Relaxed structures: Pbam Ca2SnO4(010) on I4/mmm Ba2ZnN2(110)

4 cells of Ca2SnO4(010) on 2 of Ba2ZnN2(110), with [100] along [1-10]; the film is strained by +2.0% and −1.2% in the plane and −0.3% along its normal. The learned potential PET-MAD placed the film on the substrate, for up to three pairs of terminations. DFT then relaxed up to 6 Å on each side of the interface, with the rest of the substrate held and the rest of the film rigid, and the same atoms of each slab alone.

The interface (32 Ba, 32 Ca, 32 N, 64 O, 16 Sn and 16 Zn atoms), relaxed in r2SCAN+rVV10:
192
Lattice="5.863 0 0 0 12.9142 0 0 0 53.76" pbc="T T F"
Ba 0 2.092 6.886
Ba 2.933 4.366 6.886
Zn 5.853 6.453 6.913
Ba 2.932 8.55 6.886
Ba 0.001 10.823 6.886
Zn 2.921 12.91 6.913
N 2.927 1.811 7.026
N 5.839 4.637 7.029
N 5.858 8.268 7.026
N 2.908 11.095 7.029
Zn 5.858 0 9.709
N 5.857 1.819 9.703
N 2.921 4.638 9.704
Zn 2.926 6.457 9.709
N 2.925 8.277 9.703
N 5.852 11.095 9.704
Ba 2.93 2.002 9.798
Ba 5.86 4.459 9.8
Ba 5.862 8.46 9.798
Ba 2.929 10.916 9.8
Zn 2.931 0 12.717
N 2.931 1.824 12.717
Ba 0 2.006 12.717
Ba 2.931 4.451 12.717
N 0 4.633 12.717
Zn 0 6.457 12.717
N 0 8.281 12.717
Ba 2.931 8.463 12.717
Ba 0 10.908 12.717
N 2.931 11.09 12.717
Zn 0 0 15.648
N 0 1.824 15.648
Ba 2.931 2.006 15.648
Ba 0 4.451 15.648
N 2.931 4.633 15.648
Zn 2.931 6.457 15.648
N 2.931 8.281 15.648
Ba 0 8.463 15.648
Ba 2.931 10.908 15.648
N 0 11.09 15.648
Zn 2.931 0 18.58
N 2.931 1.824 18.58
Ba 0 2.006 18.58
Ba 2.931 4.451 18.58
N 0 4.633 18.58
Zn 0 6.457 18.58
N 0 8.281 18.58
Ba 2.931 8.463 18.58
Ba 0 10.908 18.58
N 2.931 11.09 18.58
Zn 0 0 21.511
N 0 1.824 21.511
Ba 2.931 2.006 21.511
Ba 0 4.451 21.511
N 2.931 4.633 21.511
Zn 2.931 6.457 21.511
N 2.931 8.281 21.511
Ba 0 8.463 21.511
Ba 2.931 10.908 21.511
N 0 11.09 21.511
N 5.79 4.634 24.283
Zn 5.788 6.445 24.254
N 5.78 8.256 24.28
Ba 2.801 4.378 24.446
Ba 2.806 8.516 24.436
N 3.098 1.818 24.473
Ba 0.065 1.979 24.468
Ba 0.066 10.912 24.471
N 3.097 11.075 24.472
Zn 3.059 12.903 24.53
Ba 5.382 4.52 27.041
Ba 5.384 8.359 27.04
Zn 0.266 12.896 27.106
N 0.425 1.804 27.25
N 0.424 11.074 27.25
Zn 2.376 6.439 27.537
N 2.152 4.624 27.611
N 2.152 8.254 27.614
Ba 3.158 1.985 27.747
Ba 3.158 10.892 27.748
O 5.788 6.438 28.935
O 4.884 12.895 29.119
O 5.248 3.414 29.291
O 5.248 9.463 29.291
Sn 0.456 1.625 29.452
Sn 0.455 11.252 29.452
O 1.828 12.895 29.551
Sn 1.188 4.793 29.652
Sn 1.188 8.083 29.653
O 2.062 2.95 30.069
O 2.061 9.926 30.071
O 2.338 6.438 30.216
Ca 4.36 6.438 31.272
Ca 3.99 12.895 31.26
O 5.771 1.537 31.403
Ca 4.181 3.235 31.352
O 0.191 4.842 31.443
O 0.191 8.034 31.443
Ca 4.181 9.641 31.352
O 5.771 11.339 31.403
O 2.901 1.569 32.512
O 3.003 4.812 32.487
O 3.003 8.064 32.487
O 2.901 11.306 32.512
Ca 1.232 3.168 32.61
Ca 1.232 9.708 32.61
Ca 1.116 12.895 32.642
Ca 1.33 6.438 32.658
O 5.058 3.196 33.884
O 5.064 6.439 33.9
O 5.058 9.683 33.884
O 5.055 12.897 33.929
Sn 3.735 1.594 34.37
Sn 3.735 4.823 34.37
Sn 3.735 8.051 34.37
Sn 3.735 11.28 34.37
O 2.411 3.207 34.847
O 2.411 6.435 34.847
O 2.411 9.664 34.847
O 2.411 12.892 34.847
Ca 0.372 3.222 36.127
Ca 0.372 6.451 36.127
Ca 0.372 9.679 36.127
Ca 0.372 12.908 36.127
O 4.519 1.605 36.245
O 4.519 4.834 36.245
O 4.519 8.062 36.245
O 4.519 11.291 36.245
O 1.587 1.606 37.324
O 1.587 4.835 37.324
O 1.587 8.063 37.324
O 1.587 11.292 37.324
Ca 3.303 3.222 37.441
Ca 3.303 6.451 37.441
Ca 3.303 9.679 37.441
Ca 3.303 12.908 37.441
O 5.342 3.208 38.721
O 5.342 6.436 38.721
O 5.342 9.665 38.721
O 5.342 12.893 38.721
Sn 0.802 1.595 39.198
Sn 0.802 4.824 39.198
Sn 0.802 8.052 39.198
Sn 0.802 11.281 39.198
O 2.125 3.212 39.674
O 2.125 6.441 39.674
O 2.125 9.67 39.674
O 2.125 12.898 39.674
Ca 4.163 3.195 40.954
Ca 4.163 6.424 40.954
Ca 4.163 9.652 40.954
Ca 4.163 12.881 40.954
O 0.019 1.585 41.072
O 0.019 4.814 41.072
O 0.019 8.042 41.072
O 0.019 11.271 41.072
O 2.95 1.585 42.151
O 2.95 4.814 42.151
O 2.95 8.042 42.151
O 2.95 11.271 42.151
Ca 1.231 3.197 42.268
Ca 1.231 6.426 42.268
Ca 1.231 9.654 42.268
Ca 1.231 12.883 42.268
O 5.049 3.198 43.548
O 5.049 6.426 43.548
O 5.049 9.655 43.548
O 5.049 12.883 43.548
Sn 3.727 1.584 44.02
Sn 3.727 4.812 44.02
Sn 3.727 8.041 44.02
Sn 3.727 11.27 44.02
O 2.403 3.198 44.454
O 2.403 6.426 44.454
O 2.403 9.655 44.454
O 2.403 12.884 44.454
Ca 0.321 3.197 45.783
Ca 0.321 6.426 45.783
Ca 0.321 9.655 45.783
Ca 0.321 12.883 45.783
O 4.446 1.583 45.935
O 4.446 4.812 45.935
O 4.446 8.04 45.935
O 4.446 11.269 45.935
O 1.502 1.583 46.883
Ca 2.993 3.198 46.876
O 1.502 4.812 46.883
Ca 2.993 6.426 46.876
O 1.502 8.041 46.883
Ca 2.993 9.655 46.876
O 1.502 11.269 46.883
Ca 2.993 12.883 46.876

The strained slab of Pbam Ca2SnO4(010) alone (32 Ca, 64 O and 16 Sn atoms), relaxed in r2SCAN+rVV10:
112
Lattice="5.863 0 0 0 12.9142 0 0 0 32" pbc="T T F"
O 5.574 3.208 7.101
O 5.574 6.437 7.101
O 5.574 9.665 7.101
O 5.574 12.894 7.102
Sn 0.839 1.594 7.702
Sn 0.839 4.823 7.702
Sn 0.839 8.051 7.702
Sn 0.839 11.28 7.702
O 2.138 3.208 8.084
O 2.138 6.437 8.084
O 2.138 9.665 8.084
O 2.138 12.894 8.083
Ca 4.144 3.208 9.265
Ca 4.144 6.437 9.264
Ca 4.144 9.665 9.264
Ca 4.144 12.894 9.264
O 5.857 1.594 9.523
O 5.857 4.823 9.523
O 5.857 8.051 9.523
O 5.857 11.28 9.523
O 2.941 1.594 10.516
O 2.941 4.822 10.516
O 2.941 8.051 10.516
O 2.941 11.28 10.516
Ca 1.215 3.208 10.705
Ca 1.215 6.436 10.705
Ca 1.215 9.665 10.705
Ca 1.215 12.894 10.706
O 5.051 3.21 11.949
O 5.051 6.439 11.949
O 5.051 9.667 11.949
O 5.051 12.896 11.949
Sn 3.726 1.593 12.394
Sn 3.726 4.822 12.394
Sn 3.726 8.05 12.394
Sn 3.726 11.279 12.394
O 2.402 3.206 12.871
O 2.402 6.434 12.871
O 2.402 9.663 12.871
O 2.402 12.891 12.871
Ca 0.363 3.221 14.151
Ca 0.363 6.45 14.151
Ca 0.363 9.678 14.151
Ca 0.363 12.907 14.151
O 4.511 1.604 14.268
O 4.511 4.833 14.268
O 4.511 8.061 14.268
O 4.511 11.29 14.268
O 1.579 1.605 15.347
O 1.579 4.833 15.347
O 1.579 8.062 15.347
O 1.579 11.291 15.347
Ca 3.294 3.221 15.464
Ca 3.294 6.45 15.464
Ca 3.294 9.678 15.464
Ca 3.294 12.907 15.464
O 5.334 3.207 16.745
O 5.334 6.435 16.745
O 5.334 9.664 16.745
O 5.334 12.892 16.745
Sn 0.794 1.594 17.221
Sn 0.794 4.823 17.221
Sn 0.794 8.051 17.221
Sn 0.794 11.28 17.221
O 2.117 3.211 17.698
O 2.117 6.44 17.698
O 2.117 9.668 17.698
O 2.117 12.897 17.698
Ca 4.154 3.194 18.978
Ca 4.154 6.423 18.978
Ca 4.154 9.651 18.978
Ca 4.154 12.88 18.978
O 0.01 1.584 19.096
O 0.01 4.813 19.096
O 0.01 8.041 19.096
O 0.01 11.27 19.096
O 2.942 1.584 20.174
O 2.942 4.813 20.174
O 2.942 8.041 20.174
O 2.942 11.27 20.174
Ca 1.222 3.196 20.291
Ca 1.222 6.425 20.291
Ca 1.222 9.653 20.291
Ca 1.222 12.882 20.291
O 5.041 3.197 21.572
O 5.041 6.425 21.572
O 5.041 9.654 21.572
O 5.041 12.882 21.572
Sn 3.719 1.583 22.044
Sn 3.719 4.811 22.044
Sn 3.719 8.04 22.044
Sn 3.719 11.268 22.044
O 2.395 3.197 22.478
O 2.395 6.426 22.478
O 2.395 9.654 22.478
O 2.395 12.883 22.478
Ca 0.312 3.196 23.807
Ca 0.312 6.425 23.807
Ca 0.312 9.653 23.807
Ca 0.312 12.882 23.807
O 4.437 1.582 23.959
O 4.437 4.811 23.959
O 4.437 8.039 23.959
O 4.437 11.268 23.959
O 1.493 1.583 24.906
Ca 2.984 3.197 24.9
O 1.493 4.811 24.906
Ca 2.984 6.425 24.9
O 1.493 8.04 24.906
Ca 2.984 9.654 24.9
O 1.493 11.268 24.906
Ca 2.984 12.882 24.9

The interface (32 Ba, 32 Ca, 32 N, 64 O, 16 Sn and 16 Zn atoms), relaxed in r2SCAN+rVV10:
192
Lattice="5.863 0 0 0 12.9142 0 0 0 53.76" pbc="T T F"
Ba 0 2.092 6.53
Ba 2.933 4.366 6.53
Ba 2.932 8.55 6.53
Ba 0.001 10.823 6.53
Zn 5.853 6.453 6.557
Zn 2.921 12.91 6.557
N 2.927 1.811 6.67
N 5.839 4.637 6.673
N 5.858 8.268 6.67
N 2.908 11.095 6.673
N 5.857 1.819 9.347
N 2.921 4.638 9.348
N 2.925 8.277 9.347
N 5.852 11.095 9.348
Zn 5.858 0 9.354
Ba 2.93 2.002 9.442
Ba 5.86 4.459 9.444
Zn 2.926 6.457 9.354
Ba 5.862 8.46 9.442
Ba 2.929 10.916 9.444
Zn 2.931 0 12.361
N 2.931 1.824 12.361
Ba 0 2.006 12.361
Ba 2.931 4.451 12.361
N 0 4.633 12.361
Zn 0 6.457 12.361
N 0 8.281 12.361
Ba 2.931 8.463 12.361
Ba 0 10.908 12.361
N 2.931 11.09 12.361
Zn 0 0 15.292
N 0 1.824 15.292
Ba 2.931 2.006 15.292
Ba 0 4.451 15.292
N 2.931 4.633 15.292
Zn 2.931 6.457 15.292
N 2.931 8.281 15.292
Ba 0 8.463 15.292
Ba 2.931 10.908 15.292
N 0 11.09 15.292
Zn 2.931 0 18.224
N 2.931 1.824 18.224
Ba 0 2.006 18.224
Ba 2.931 4.451 18.224
N 0 4.633 18.224
Zn 0 6.457 18.224
N 0 8.281 18.224
Ba 2.931 8.463 18.224
Ba 0 10.908 18.224
N 2.931 11.09 18.224
Zn 0 0 21.155
N 0 1.824 21.155
Ba 2.931 2.006 21.155
Ba 0 4.451 21.155
N 2.931 4.633 21.155
Zn 2.931 6.457 21.155
N 2.931 8.281 21.155
Ba 0 8.463 21.155
Ba 2.931 10.908 21.155
N 0 11.09 21.155
N 0.133 4.64 24.017
Zn 0.115 6.453 24.007
N 0.135 8.267 24.015
N 2.757 1.827 24.14
Ba 5.796 1.983 24.063
Ba 3.022 4.425 24.091
Ba 3.022 8.483 24.09
Ba 5.796 10.924 24.063
N 2.757 11.081 24.141
Zn 2.798 12.911 24.181
N 5.394 1.8 26.828
Ba 0.274 4.391 26.801
Ba 0.272 8.509 26.8
N 5.394 11.098 26.828
Zn 5.52 12.906 26.775
Ba 2.743 2.115 27.146
N 3.472 4.638 27.149
Zn 3.301 6.449 27.148
N 3.47 8.261 27.148
Ba 2.742 10.785 27.148
O 0.58 6.446 29.137
Ca 5.328 1.59 29.332
O 0.872 3.26 29.295
O 0.871 9.633 29.295
Ca 5.328 11.304 29.332
O 1.082 12.903 29.383
Ca 4.866 4.835 29.464
Ca 4.867 8.058 29.464
O 3.704 3.153 30.407
Ca 1.858 4.859 30.395
Ca 1.858 8.033 30.394
O 3.704 9.739 30.407
O 3.832 12.903 30.378
O 3.579 6.446 30.456
Ca 2.048 1.596 30.659
Ca 2.048 11.296 30.659
O 5.735 4.856 31.809
O 5.735 8.036 31.809
O 5.843 1.623 31.873
O 5.843 11.269 31.873
Sn 4.46 3.211 32.305
Sn 4.388 6.446 32.332
Sn 4.46 9.681 32.306
Sn 4.53 12.903 32.292
O 3.179 1.577 32.793
O 3.121 4.804 32.778
O 3.121 8.088 32.779
O 3.179 11.314 32.794
Ca 1.101 4.832 34.04
Ca 1.101 8.057 34.04
Ca 1.107 1.605 34.077
Ca 1.107 11.284 34.077
O 5.25 3.227 34.174
O 5.234 6.446 34.173
O 5.25 9.665 34.174
O 5.267 12.903 34.182
O 2.32 3.218 35.24
O 2.32 6.447 35.24
O 2.32 9.675 35.24
O 2.32 12.904 35.24
Ca 4.036 1.606 35.358
Ca 4.036 4.834 35.358
Ca 4.036 8.063 35.358
Ca 4.036 11.291 35.358
O 0.212 1.591 36.638
O 0.212 4.82 36.638
O 0.212 8.048 36.638
O 0.212 11.277 36.638
Sn 1.536 3.208 37.115
Sn 1.536 6.436 37.115
Sn 1.536 9.665 37.115
Sn 1.536 12.893 37.115
O 2.858 1.596 37.591
O 2.858 4.825 37.591
O 2.858 8.053 37.591
O 2.858 11.282 37.591
Ca 4.896 1.579 38.871
Ca 4.896 4.807 38.871
Ca 4.896 8.036 38.871
Ca 4.896 11.264 38.871
O 0.752 3.197 38.989
O 0.752 6.426 38.989
O 0.752 9.654 38.989
O 0.752 12.883 38.989
O 3.683 3.197 40.067
O 3.683 6.426 40.067
O 3.683 9.654 40.067
O 3.683 12.883 40.067
Ca 1.964 1.581 40.184
Ca 1.964 4.809 40.184
Ca 1.964 8.038 40.184
Ca 1.964 11.266 40.184
O 5.79 1.594 41.464
O 5.79 4.823 41.464
O 5.79 8.052 41.464
O 5.79 11.28 41.464
Sn 4.468 3.206 41.941
Sn 4.468 6.435 41.941
Sn 4.468 9.663 41.941
Sn 4.468 12.892 41.941
O 3.141 1.59 42.381
O 3.141 4.818 42.381
O 3.141 8.047 42.381
O 3.141 11.275 42.381
Ca 1.113 1.591 43.619
Ca 1.113 4.819 43.619
Ca 1.113 8.048 43.619
Ca 1.113 11.277 43.619
O 5.253 3.206 43.818
O 5.253 6.434 43.818
O 5.253 9.663 43.818
O 5.253 12.891 43.818
O 2.336 3.205 44.807
O 2.336 6.434 44.807
O 2.336 9.662 44.807
O 2.336 12.891 44.807
Ca 4.045 1.591 45.08
Ca 4.045 4.819 45.08
Ca 4.045 8.048 45.08
Ca 4.045 11.277 45.08
O 0.182 1.592 46.266
O 0.182 4.82 46.266
O 0.182 8.049 46.266
O 0.182 11.277 46.266
Sn 1.488 3.207 46.626
Sn 1.488 6.435 46.626
Sn 1.488 9.664 46.626
Sn 1.488 12.892 46.626
O 2.616 1.592 47.244
O 2.616 4.821 47.244
O 2.616 8.05 47.244
O 2.616 11.278 47.244

The strained slab of Pbam Ca2SnO4(010) alone (32 Ca, 64 O and 16 Sn atoms), relaxed in r2SCAN+rVV10:
112
Lattice="5.863 0 0 0 12.9142 0 0 0 32" pbc="T T F"
Ca 5.21 1.601 7.118
O 0.84 3.215 7.098
Ca 5.21 4.83 7.118
O 0.84 6.444 7.097
Ca 5.21 8.058 7.118
O 0.84 9.672 7.097
Ca 5.21 11.287 7.118
O 0.84 12.901 7.097
O 3.757 3.215 8.037
O 3.758 6.444 8.037
O 3.758 9.672 8.037
O 3.758 12.901 8.037
Ca 2.019 1.601 8.195
Ca 2.019 4.83 8.195
Ca 2.019 8.058 8.195
Ca 2.019 11.287 8.195
O 5.792 1.601 9.518
O 5.793 4.83 9.518
O 5.793 8.058 9.518
O 5.793 11.287 9.518
Sn 4.469 3.215 9.961
Sn 4.469 6.444 9.961
Sn 4.469 9.672 9.961
Sn 4.469 12.901 9.961
O 3.147 1.601 10.419
O 3.147 4.83 10.419
O 3.147 8.058 10.419
O 3.147 11.287 10.419
Ca 1.1 1.6 11.712
Ca 1.1 4.829 11.711
Ca 1.1 8.057 11.711
Ca 1.1 11.286 11.711
O 5.242 3.216 11.836
O 5.242 6.444 11.836
O 5.242 9.673 11.836
O 5.242 12.901 11.836
O 2.315 3.216 12.894
O 2.315 6.445 12.894
O 2.315 9.673 12.894
O 2.315 12.902 12.894
Ca 4.031 1.604 13.011
Ca 4.031 4.833 13.011
Ca 4.031 8.061 13.011
Ca 4.031 11.29 13.011
O 0.207 1.589 14.292
O 0.207 4.818 14.292
O 0.207 8.046 14.292
O 0.207 11.275 14.292
Sn 1.53 3.206 14.768
Sn 1.53 6.434 14.768
Sn 1.53 9.663 14.768
Sn 1.53 12.891 14.768
O 2.853 1.594 15.245
O 2.853 4.823 15.245
O 2.853 8.051 15.245
O 2.853 11.28 15.245
Ca 4.891 1.577 16.525
Ca 4.891 4.806 16.525
Ca 4.891 8.034 16.525
Ca 4.891 11.263 16.525
O 0.747 3.195 16.643
O 0.747 6.424 16.643
O 0.747 9.652 16.643
O 0.747 12.881 16.643
O 3.678 3.196 17.721
O 3.678 6.424 17.721
O 3.678 9.653 17.721
O 3.678 12.881 17.721
Ca 1.959 1.579 17.838
Ca 1.959 4.808 17.838
Ca 1.959 8.036 17.838
Ca 1.959 11.265 17.838
O 5.785 1.593 19.118
O 5.785 4.821 19.118
O 5.785 8.05 19.118
O 5.785 11.278 19.118
Sn 4.463 3.205 19.595
Sn 4.463 6.433 19.595
Sn 4.463 9.662 19.595
Sn 4.463 12.89 19.595
O 3.136 1.588 20.035
O 3.136 4.817 20.035
O 3.136 8.045 20.035
O 3.136 11.274 20.035
Ca 1.108 1.589 21.273
Ca 1.108 4.818 21.273
Ca 1.108 8.046 21.273
Ca 1.108 11.275 21.273
O 5.247 3.204 21.472
O 5.247 6.433 21.472
O 5.247 9.661 21.472
O 5.247 12.89 21.472
O 2.33 3.204 22.461
O 2.33 6.432 22.461
O 2.33 9.661 22.461
O 2.33 12.889 22.461
Ca 4.04 1.589 22.733
Ca 4.04 4.818 22.733
Ca 4.04 8.046 22.733
Ca 4.04 11.275 22.733
O 0.176 1.59 23.92
O 0.176 4.819 23.92
O 0.176 8.047 23.92
O 0.176 11.276 23.92
Sn 1.483 3.205 24.28
Sn 1.483 6.434 24.28
Sn 1.483 9.662 24.28
Sn 1.483 12.891 24.28
O 2.611 1.591 24.898
O 2.611 4.819 24.898
O 2.611 8.048 24.898
O 2.611 11.276 24.898

The interface (32 Ba, 32 Ca, 32 N, 64 O, 16 Sn and 16 Zn atoms), relaxed in r2SCAN+rVV10:
192
Lattice="5.863 0 0 0 12.9142 0 0 0 53.76" pbc="T T F"
Ba 0 2.092 6.553
Ba 2.933 4.366 6.553
Zn 5.853 6.453 6.58
Ba 2.932 8.55 6.553
Ba 0.001 10.823 6.553
Zn 2.921 12.91 6.58
N 2.927 1.811 6.692
N 5.839 4.637 6.696
N 5.858 8.268 6.692
N 2.908 11.095 6.696
Zn 5.858 0 9.376
N 5.857 1.819 9.369
N 2.921 4.638 9.37
Zn 2.926 6.457 9.376
N 2.925 8.277 9.369
N 5.852 11.095 9.37
Ba 2.93 2.002 9.465
Ba 5.86 4.459 9.467
Ba 5.862 8.46 9.465
Ba 2.929 10.916 9.467
Zn 2.931 0 12.383
N 2.931 1.824 12.383
Ba 0 2.006 12.383
Ba 2.931 4.451 12.383
N 0 4.633 12.383
Zn 0 6.457 12.383
N 0 8.281 12.383
Ba 2.931 8.463 12.383
Ba 0 10.908 12.383
N 2.931 11.09 12.383
Zn 0 0 15.315
N 0 1.824 15.315
Ba 2.931 2.006 15.315
Ba 0 4.451 15.315
N 2.931 4.633 15.315
Zn 2.931 6.457 15.315
N 2.931 8.281 15.315
Ba 0 8.463 15.315
Ba 2.931 10.908 15.315
N 0 11.09 15.315
Zn 2.931 0 18.246
N 2.931 1.824 18.246
Ba 0 2.006 18.246
Ba 2.931 4.451 18.246
N 0 4.633 18.246
Zn 0 6.457 18.246
N 0 8.281 18.246
Ba 2.931 8.463 18.246
Ba 0 10.908 18.246
N 2.931 11.09 18.246
Zn 0 0 21.178
N 0 1.824 21.178
Ba 2.931 2.006 21.178
Ba 0 4.451 21.178
N 2.931 4.633 21.178
Zn 2.931 6.457 21.178
N 2.931 8.281 21.178
Ba 0 8.463 21.178
Ba 2.931 10.908 21.178
N 0 11.09 21.178
Zn 2.816 0.003 24.018
N 2.797 1.815 24.037
N 2.796 11.104 24.038
Ba 5.77 2.045 24.133
Ba 2.991 4.466 24.075
N 0.175 4.632 24.147
Ba 2.992 8.453 24.076
Ba 5.77 10.874 24.133
Zn 0.13 6.459 24.203
N 0.176 8.286 24.152
Ba 2.667 2.035 26.804
Zn 3.309 6.458 26.756
Ba 2.666 10.884 26.806
N 3.381 4.652 26.881
N 3.38 8.265 26.88
Zn 5.444 0.002 27.205
N 5.253 1.813 27.172
N 5.255 11.105 27.166
Ba 0.227 4.364 27.292
Ba 0.226 8.552 27.287
O 1.682 6.457 29.047
O 2.119 3.115 29.22
O 2.119 9.8 29.219
O 2.574 0 29.279
Ca 3.319 4.892 29.295
Ca 3.318 8.022 29.294
Ca 3.972 1.693 29.568
Ca 3.972 11.221 29.569
O 5.509 4.721 30.414
O 5.509 8.194 30.415
O 5.852 1.52 30.683
O 5.851 11.395 30.682
Sn 0.926 6.457 30.899
Sn 1.415 0 31.012
Sn 1.184 3.192 31.005
Sn 1.184 9.722 31.005
O 2.33 4.914 31.464
O 2.33 8.001 31.464
O 2.609 1.673 31.603
O 2.609 11.241 31.603
Ca 4.443 4.821 32.723
Ca 4.443 8.094 32.722
O 0.231 6.457 32.788
O 0.533 0 32.91
Ca 4.64 1.592 32.88
O 0.382 3.263 32.871
O 0.382 9.652 32.871
Ca 4.64 11.322 32.88
O 3.361 0 33.97
O 3.32 3.249 33.966
Ca 1.553 4.863 34.043
O 3.282 6.457 33.958
Ca 1.553 8.051 34.043
O 3.32 9.666 33.966
Ca 1.657 1.626 34.07
Ca 1.657 11.288 34.07
O 5.429 1.616 35.354
O 5.429 4.845 35.354
O 5.429 8.073 35.354
O 5.429 11.302 35.354
Sn 4.106 -0.001 35.831
Sn 4.106 3.228 35.831
Sn 4.106 6.457 35.831
Sn 4.106 9.685 35.831
O 2.783 1.612 36.309
O 2.783 4.84 36.309
O 2.783 8.069 36.309
O 2.783 11.297 36.309
Ca 0.744 1.628 37.589
Ca 0.744 4.856 37.589
Ca 0.744 8.085 37.589
Ca 0.744 11.313 37.589
O 4.891 0.01 37.706
O 4.891 3.239 37.706
O 4.891 6.467 37.706
O 4.891 9.696 37.706
O 1.959 0.011 38.785
O 1.959 3.24 38.785
O 1.959 6.468 38.785
O 1.959 9.697 38.785
Ca 3.674 1.627 38.902
Ca 3.674 4.856 38.902
Ca 3.674 8.085 38.902
Ca 3.674 11.313 38.902
O 5.714 1.613 40.183
O 5.714 4.841 40.183
O 5.714 8.07 40.183
O 5.714 11.298 40.183
Sn 1.174 0.001 40.659
Sn 1.174 3.229 40.659
Sn 1.174 6.458 40.659
Sn 1.174 9.686 40.659
O 2.497 1.618 41.136
O 2.497 4.846 41.136
O 2.497 8.075 41.136
O 2.497 11.303 41.136
Ca 4.535 1.601 42.416
Ca 4.535 4.829 42.416
Ca 4.535 8.058 42.416
Ca 4.535 11.286 42.416
O 0.385 3.222 42.515
O 0.385 6.45 42.515
O 0.385 9.679 42.515
O 0.385 12.908 42.515
O 3.308 3.22 43.616
O 3.308 6.449 43.616
O 3.308 9.677 43.616
O 3.308 12.906 43.616
Ca 1.612 1.608 43.669
Ca 1.612 4.837 43.669
Ca 1.612 8.065 43.669
Ca 1.612 11.294 43.669
O 5.39 1.605 44.903
O 5.39 4.834 44.903
O 5.39 8.062 44.903
O 5.39 11.291 44.903
Sn 4.089 3.22 45.501
Sn 4.089 6.449 45.501
Sn 4.089 9.677 45.501
Sn 4.089 12.906 45.501
O 2.731 1.606 45.931
O 2.731 4.835 45.931
O 2.731 8.063 45.931
O 2.731 11.292 45.931
Ca 0.658 1.604 46.964
Ca 0.658 4.833 46.964
Ca 0.658 8.062 46.964
Ca 0.658 11.29 46.964
O 5.148 3.219 47.22
O 5.148 6.447 47.22
O 5.148 9.676 47.22
O 5.148 12.904 47.22

The strained slab of Pbam Ca2SnO4(010) alone (32 Ca, 64 O and 16 Sn atoms), relaxed in r2SCAN+rVV10:
112
Lattice="5.863 0 0 0 12.9142 0 0 0 32" pbc="T T F"
O 2.202 0.002 7.012
O 2.202 3.23 7.012
O 2.202 6.459 7.012
O 2.202 9.687 7.012
Ca 3.573 1.616 7.279
Ca 3.573 4.844 7.279
Ca 3.573 8.073 7.279
Ca 3.573 11.302 7.279
O 5.652 1.616 8.296
O 5.652 4.845 8.296
O 5.652 8.073 8.296
O 5.652 11.302 8.296
Sn 1.14 0.002 8.728
Sn 1.14 3.23 8.728
Sn 1.14 6.459 8.728
Sn 1.14 9.688 8.728
O 2.443 1.616 9.329
O 2.443 4.845 9.329
O 2.443 8.073 9.329
O 2.443 11.302 9.329
O 0.358 0.002 10.614
Ca 4.527 1.616 10.582
O 0.358 3.231 10.614
Ca 4.527 4.845 10.582
O 0.358 6.459 10.614
Ca 4.527 8.073 10.582
O 0.358 9.688 10.614
Ca 4.527 11.302 10.582
O 3.299 0.002 11.727
O 3.299 3.23 11.727
O 3.299 6.459 11.727
O 3.299 9.688 11.727
Ca 1.586 1.616 11.807
Ca 1.586 4.845 11.807
Ca 1.586 8.073 11.807
Ca 1.586 11.302 11.807
O 5.407 1.618 13.114
O 5.407 4.847 13.114
O 5.407 8.075 13.114
O 5.407 11.304 13.114
Sn 4.085 0.002 13.591
Sn 4.085 3.23 13.591
Sn 4.085 6.459 13.591
Sn 4.085 9.687 13.591
O 2.761 1.614 14.068
O 2.761 4.842 14.068
O 2.761 8.071 14.068
O 2.761 11.3 14.068
Ca 0.722 1.63 15.348
Ca 0.722 4.858 15.348
Ca 0.722 8.087 15.348
Ca 0.722 11.315 15.348
O 4.869 0.012 15.465
O 4.869 3.241 15.465
O 4.869 6.469 15.465
O 4.869 9.698 15.465
O 1.937 0.013 16.544
O 1.937 3.242 16.544
O 1.937 6.47 16.544
O 1.937 9.699 16.544
Ca 3.653 1.629 16.661
Ca 3.653 4.858 16.661
Ca 3.653 8.087 16.661
Ca 3.653 11.315 16.661
O 5.692 1.615 17.942
O 5.692 4.843 17.942
O 5.692 8.072 17.942
O 5.692 11.3 17.942
Sn 1.153 0.003 18.419
Sn 1.153 3.231 18.419
Sn 1.153 6.46 18.419
Sn 1.153 9.688 18.419
O 2.475 1.62 18.895
O 2.475 4.848 18.895
O 2.475 8.077 18.895
O 2.475 11.305 18.895
Ca 4.513 1.603 20.175
Ca 4.513 4.831 20.175
Ca 4.513 8.06 20.175
Ca 4.513 11.288 20.175
O 0.363 3.224 20.274
O 0.363 6.453 20.274
O 0.363 9.681 20.274
O 0.363 12.909 20.274
Ca 1.591 1.61 21.429
O 3.286 3.222 21.376
Ca 1.591 4.839 21.429
O 3.286 6.45 21.376
Ca 1.591 8.067 21.429
O 3.286 9.679 21.376
Ca 1.591 11.296 21.429
O 3.286 12.908 21.376
O 5.368 1.607 22.663
O 5.368 4.836 22.663
O 5.368 8.064 22.663
O 5.368 11.293 22.663
Sn 4.067 3.222 23.26
Sn 4.067 6.451 23.26
Sn 4.067 9.679 23.26
Sn 4.067 12.908 23.26
O 2.709 1.608 23.69
O 2.709 4.837 23.69
O 2.709 8.065 23.69
O 2.709 11.294 23.69
Ca 0.637 1.606 24.723
Ca 0.637 4.835 24.723
Ca 0.637 8.063 24.723
Ca 0.637 11.292 24.723
O 5.127 3.221 24.98
O 5.127 6.449 24.98
O 5.127 9.678 24.98
O 5.127 12.906 24.98
